Relaxed surfaces of Ti2ZnN (P63/mmc)

Miller indices refer to the conventional cell with roughly a = 3.0 Å, c = 13.2 Å. A slab's termination, or an adsorbate's site, needn't be the most stable one. Unless it was free, the lattice is the bulk crystal's, which may come from another functional.

A (0001) slab (2 N, 4 Ti and 2 Zn atoms), relaxed in PBEsol with the first 3 atoms held:
8
Lattice="2.9863 0 0 -1.4932 2.5862 0 0 0 25.7222" pbc="T T F"
Zn 1.493 0.862 11.767
Ti 0 1.724 13.955
N 0 0 15.07
Ti 1.493 0.862 7.336
N 0 0 8.457
Ti 0 1.724 9.565
Ti 1.493 0.862 16.201
Zn 0 1.724 18.31

A (10-10) slab (8 N, 16 Ti and 8 Zn atoms), relaxed in PBEsol:
32
Lattice="2.9863 0 0 0 13.2106 0 0 0 25.907" pbc="T T F"
Ti 0 7.685 8.406
Ti 0 12.131 8.406
Zn 1.493 9.908 8.579
N 1.493 0.142 8.992
N 1.493 6.463 8.992
Ti 0 1.151 9.949
Ti 0 5.454 9.949
Zn 0 9.908 10.614
Ti 1.493 7.664 10.779
Ti 1.493 12.152 10.779
Zn 1.493 3.303 10.92
N 0 0.058 11.658
N 0 6.547 11.658
Ti 1.493 1.126 12.569
Ti 1.493 5.479 12.569
Zn 1.493 9.908 12.684
Zn 0 3.303 13.223
Ti 0 7.731 13.338
Ti 0 12.085 13.338
N 1.493 6.663 14.249
N 1.493 13.153 14.249
Zn 0 9.908 14.987
Ti 0 1.059 15.128
Ti 0 5.547 15.128
Zn 1.493 3.303 15.293
Ti 1.493 7.757 15.958
Ti 1.493 12.059 15.958
N 0 6.747 16.915
N 0 13.069 16.915
Zn 0 3.303 17.328
Ti 1.493 1.08 17.501
Ti 1.493 5.525 17.501

A (10-11) slab (10 N, 20 Ti and 10 Zn atoms), relaxed in PBEsol with the first 15 atoms held:
40
Lattice="2.9863 0 0 1.4932 13.4614 0 0 0 28.2388" pbc="T T F"
Ti 1.493 12.899 12.008
N 1.493 4.992 12.217
Ti 2.986 10.546 12.426
Ti 2.986 3.733 12.849
Zn 1.493 1.419 13.275
N 1.493 11.474 13.486
Zn 2.986 8.067 13.698
Ti 1.493 5.754 14.123
Ti 2.986 12.402 14.546
N 2.986 4.495 14.755
Ti 1.493 10.049 14.964
Ti 1.493 3.236 15.387
Zn 2.986 0.922 15.813
N 2.986 10.977 16.024
Zn 1.493 7.57 16.236
Ti 2.986 11.42 7.624
N 1.493 12.535 8.331
Zn 2.986 8.955 8.849
Ti 1.493 6.698 9.172
Ti 2.986 13.375 9.461
N 2.986 5.416 9.576
Ti 1.493 11.042 9.887
Ti 1.493 4.23 10.325
Zn 2.986 1.896 10.801
N 2.986 11.989 10.956
Zn 1.493 8.558 11.227
Ti 2.986 6.247 11.564
Ti 2.986 5.252 16.625
Ti 1.493 11.918 17.086
N 1.493 4.02 17.293
Ti 2.986 9.601 17.567
Zn 1.493 0.536 17.932
Ti 2.986 2.782 17.975
Zn 2.986 7.036 18.54
N 1.493 10.486 18.654
Ti 1.493 4.798 19.188
Ti 2.986 11.513 19.485
Zn 2.986 0.206 19.934
N 2.986 3.642 19.957
Ti 1.493 2.359 20.347

A (20-21) slab (18 N, 36 Ti and 18 Zn atoms), relaxed in PBEsol with the first 30 atoms held:
72
Lattice="2.9863 0 0 1.4932 26.5476 0 0 0 27.9999" pbc="T T F"
Zn 2.986 2.615 11.641
Ti 1.493 13.669 11.857
Ti 2.986 7.011 12.071
N 2.986 25.792 12.177
Ti 1.493 18.025 12.283
Ti 2.986 11.367 12.498
Zn 1.493 22.421 12.714
N 1.493 5.818 12.821
Zn 2.986 15.763 12.928
Ti 2.986 0.269 13.144
Ti 2.986 20.159 13.358
N 1.493 12.392 13.464
Ti 2.986 4.625 13.57
Ti 2.986 24.515 13.785
Zn 2.986 9.021 14.001
N 1.493 18.966 14.108
Zn 1.493 2.363 14.215
Ti 2.986 13.417 14.431
Ti 1.493 6.759 14.645
N 1.493 25.54 14.751
Ti 2.986 17.773 14.857
Ti 1.493 11.115 15.072
Zn 2.986 22.169 15.288
N 2.986 5.566 15.395
Zn 1.493 15.511 15.502
Ti 1.493 0.017 15.718
Ti 1.493 19.907 15.932
N 2.986 12.14 16.038
Ti 1.493 4.373 16.144
Ti 1.493 24.263 16.359
Ti 2.986 11.791 7.632
N 1.493 12.965 8.232
Ti 2.986 20.585 8.364
Zn 1.493 22.8 8.56
Ti 2.986 25.012 8.799
N 1.493 19.331 8.851
Zn 2.986 9.456 9.08
Ti 2.986 13.905 9.278
N 1.493 26.148 9.515
Ti 1.493 7.253 9.636
Ti 2.986 18.231 9.709
Ti 1.493 11.62 9.92
N 2.986 6.015 10.154
Zn 1.493 15.986 10.44
Ti 1.493 0.512 10.57
Zn 2.986 22.613 10.583
Ti 1.493 20.366 10.744
N 2.986 12.662 10.898
Ti 1.493 4.904 11.005
Ti 1.493 24.784 11.186
Zn 1.493 9.275 11.521
N 2.986 19.184 11.524
Zn 2.986 2.153 16.346
Zn 1.493 8.78 16.464
N 2.986 18.723 16.689
Ti 1.493 13.13 17.044
Ti 2.986 6.528 17.193
N 2.986 25.238 17.38
Ti 1.493 17.54 17.469
Ti 2.986 10.838 17.628
Zn 2.986 15.296 17.643
Zn 1.493 21.833 17.673
N 1.493 5.43 18.047
Ti 1.493 26.335 18.12
Zn 1.493 1.984 18.374
Ti 2.986 4.182 18.542
Ti 2.986 19.644 18.52
N 1.493 11.738 18.691
Ti 2.986 12.868 19.422
N 1.493 18.55 19.376
Zn 1.493 15.08 19.668
Ti 2.986 17.296 19.859
